Relaxed structures: Fm-3m Ag(110) on P63/mmc Os(10-11)

6 cells of Ag(110) on 5 of Os(10-11), with [1-10] along [4-51-3]; the film is strained by −1.6% and −3.5% in the plane and +3.0% along its normal. The learned potential PET-MAD placed the film on the substrate, for up to three pairs of terminations. DFT then relaxed up to 6 Å on each side of the interface, with the rest of the substrate held and the rest of the film rigid, and the same atoms of each slab alone.

The interface (Ag48Os60), relaxed in r2SCAN+rVV10:
108
Lattice="-6.8211 -4.9194 0 6.8211 -4.9194 0 0 0 38.4" pbc="T T F"
Os -5.456 -5.082 7.592
Os -2.728 -5.082 7.592
Os 0.001 -5.082 7.592
Os 2.729 -5.082 7.592
Os 5.458 -5.082 7.592
Os -1.361 -7.308 7.879
Os 1.368 -7.308 7.879
Os -2.725 -2.389 7.879
Os 0.004 -2.389 7.879
Os 2.732 -2.389 7.879
Os 0.001 -8.903 9.569
Os -4.092 -3.984 9.569
Os -1.363 -3.984 9.569
Os 1.365 -3.984 9.569
Os 4.094 -3.984 9.569
Os -2.726 -6.247 9.88
Os 0.003 -6.247 9.88
Os 2.731 -6.247 9.88
Os -1.362 -1.328 9.88
Os 1.367 -1.328 9.88
Os -1.365 -7.745 11.649
Os 1.364 -7.745 11.649
Os -2.729 -2.825 11.649
Os 0 -2.825 11.649
Os 2.728 -2.825 11.649
Os -4.092 -5.101 12.002
Os -1.363 -5.101 12.002
Os 1.365 -5.101 12.002
Os 4.094 -5.101 12.002
Os 0.001 -0.181 12.002
Os -2.728 -6.616 13.716
Os 0.002 -6.616 13.716
Os 2.729 -6.615 13.713
Os -1.365 -1.696 13.716
Os 1.364 -1.697 13.717
Os -5.453 -3.969 14.058
Os -2.732 -3.973 14.056
Os 0.001 -3.966 14.058
Os 2.731 -3.97 14.059
Os 5.457 -3.971 14.059
Os -4.093 -5.454 15.824
Os -1.364 -5.454 15.803
Os 1.365 -5.444 15.81
Os 4.099 -5.446 15.818
Os 0.003 -0.537 15.807
Os -2.734 -7.725 16.168
Os 0.003 -7.731 16.163
Os 2.73 -7.72 16.155
Os -1.367 -2.811 16.16
Os 1.373 -2.802 16.163
Os -5.462 -4.375 17.849
Os -2.725 -4.368 17.832
Os -0.007 -4.365 17.826
Os 5.479 -4.371 17.833
Os 2.731 -4.364 17.856
Os -1.35 -6.604 18.131
Os 1.386 -6.602 18.113
Os -0.036 -1.691 18.129
Os -4.09 -6.609 18.16
Os 4.094 -6.612 18.154
Ag 4.363 -3.378 20.105
Ag 1.107 -3.163 20.138
Ag -4.063 -3.372 20.159
Ag -1.439 -4.767 20.267
Ag -6.616 -5.009 20.406
Ag 0.169 -7.174 20.456
Ag 2.631 -5.564 20.467
Ag -1.68 -2.001 20.78
Ag -3.987 -5.949 20.882
Ag 0.456 -4.967 22.239
Ag 2.819 -3.511 22.336
Ag -1.664 -6.772 22.362
Ag 1.183 -8.545 22.65
Ag 5.311 -4.73 22.807
Ag -2.263 -3.928 22.817
Ag 0.249 -2.198 22.799
Ag 2.813 -6.243 23.235
Ag -4.09 -5.97 23.605
Ag -1.792 -1.999 24.814
Ag 0.361 -5.369 24.889
Ag 0.385 -0.297 24.884
Ag -1.86 -7.05 24.982
Ag 2.635 -3.73 24.962
Ag -4.103 -3.579 24.958
Ag 0.404 -7.778 26.37
Ag -4.144 -6.138 26.37
Ag 2.677 -6.138 26.37
Ag -1.87 -4.498 26.37
Ag 4.951 -4.498 26.37
Ag 0.404 -2.858 26.37
Ag -1.866 -6.954 27.844
Ag 0.407 -5.314 27.844
Ag -4.14 -3.674 27.844
Ag 2.681 -3.674 27.844
Ag -1.866 -2.034 27.844
Ag 0.407 -0.394 27.844
Ag 0.403 -7.775 29.366
Ag -4.144 -6.136 29.366
Ag 2.677 -6.136 29.366
Ag -1.87 -4.496 29.366
Ag 4.951 -4.496 29.366
Ag 0.403 -2.856 29.366
Ag -1.871 -6.955 30.763
Ag 0.402 -5.315 30.763
Ag -4.145 -3.675 30.763
Ag 2.676 -3.675 30.763
Ag -1.871 -2.036 30.763
Ag 0.402 -0.396 30.763

The strained slab of Fm-3m Ag(110) alone (Ag48), relaxed in r2SCAN+rVV10:
48
Lattice="-6.8211 -4.9194 0 6.8211 -4.9194 0 0 0 24" pbc="T T F"
Ag 0.435 -7.793 6.863
Ag -4.112 -6.153 6.863
Ag 2.709 -6.153 6.863
Ag -1.839 -4.513 6.863
Ag 4.983 -4.513 6.863
Ag 0.435 -2.874 6.863
Ag -1.839 -6.973 8.251
Ag 0.435 -5.333 8.251
Ag -4.112 -3.694 8.251
Ag 2.709 -3.694 8.251
Ag -1.839 -2.054 8.251
Ag 0.435 -0.414 8.251
Ag 0.435 -7.794 9.765
Ag -4.112 -6.154 9.765
Ag 2.709 -6.154 9.765
Ag -1.839 -4.514 9.765
Ag 4.983 -4.514 9.765
Ag 0.435 -2.874 9.765
Ag -1.839 -6.974 11.232
Ag 0.435 -5.335 11.232
Ag -4.113 -3.695 11.232
Ag 2.709 -3.695 11.232
Ag -1.839 -2.055 11.232
Ag 0.435 -0.415 11.232
Ag 0.434 -7.795 12.745
Ag -4.113 -6.155 12.745
Ag 2.708 -6.155 12.745
Ag -1.839 -4.516 12.745
Ag 4.982 -4.516 12.745
Ag 0.434 -2.876 12.745
Ag -1.836 -6.971 14.219
Ag 0.438 -5.331 14.219
Ag -4.109 -3.691 14.219
Ag 2.712 -3.691 14.219
Ag -1.836 -2.051 14.219
Ag 0.438 -0.411 14.219
Ag 0.434 -7.792 15.741
Ag -4.113 -6.153 15.741
Ag 2.708 -6.153 15.741
Ag -1.84 -4.513 15.741
Ag 4.981 -4.513 15.741
Ag 0.434 -2.873 15.741
Ag -1.841 -6.972 17.138
Ag 0.433 -5.332 17.138
Ag -4.115 -3.692 17.138
Ag 2.707 -3.692 17.138
Ag -1.841 -2.053 17.138
Ag 0.433 -0.413 17.138
